Relaxed structures: Pnma SrY2O4(100) on P63/mmc WSe2(0001)

1 cell of SrY2O4(100) on 4 of WSe2(0001), with [010] along [11-20]; the film is strained by −3.1% and −3.9% in the plane and +2.8% along its normal. The learned potential PET-MAD placed the film on the substrate, for up to three pairs of terminations. DFT then relaxed up to 6 Å on each side of the interface, with the rest of the substrate held and the rest of the film rigid, and the same atoms of each slab alone.

The strained slab of Pnma SrY2O4(100) alone (32 O, 8 Sr and 16 Y atoms), relaxed in r2SCAN+rVV10:
56
Lattice="3.2993 0 0 0 11.4292 0 0 0 33.6" pbc="T T F"
Sr 3.28 7.836 6.704
O 1.631 6.068 6.903
O 1.631 9.497 7.586
Y 3.28 5.14 8.189
O 3.28 3.008 8.394
Y 3.28 10.941 8.387
O 1.63 0.558 9.144
O 3.28 7.254 9.064
Y 1.63 2.653 9.784
O 1.63 4.918 9.837
Y 1.63 8.329 9.905
O 3.28 9.877 10.302
O 3.28 1.918 11.292
Sr 3.28 5.553 11.642
Sr 1.63 11.387 11.66
O 1.629 7.632 11.999
O 1.631 4.181 12.934
Y 3.28 2.641 13.409
Y 3.279 8.332 13.425
O 3.28 10.543 13.44
O 1.631 1.432 14.072
O 3.279 6.391 14.381
Y 1.63 5.176 15.035
O 1.629 8.706 15.006
Y 1.63 10.915 15.021
O 3.28 3.638 15.512
O 3.279 0.195 16.419
Sr 1.629 2.226 16.791
Sr 3.279 7.94 16.81
O 1.631 5.909 17.183
O 1.63 9.35 18.091
O 3.28 2.989 18.596
Y 3.281 5.199 18.58
Y 3.279 10.889 18.567
O 1.629 0.672 19.224
O 3.28 7.141 19.535
Y 1.63 2.616 20.177
O 1.631 4.826 20.16
Y 1.63 8.354 20.192
O 3.28 9.894 20.666
O 3.28 1.925 21.591
Sr 3.279 5.661 21.954
Sr 1.631 11.263 21.97
O 1.63 7.634 22.299
O 1.63 4.159 23.29
Y 3.28 2.609 23.703
Y 3.281 8.364 23.81
O 3.281 10.62 23.753
O 3.28 6.263 24.446
O 1.63 1.514 24.509
Y 1.631 5.219 25.22
O 1.631 8.717 25.192
Y 1.632 10.849 25.414
O 3.279 3.764 25.993
O 3.28 0.368 26.675
Sr 1.632 2.118 26.916
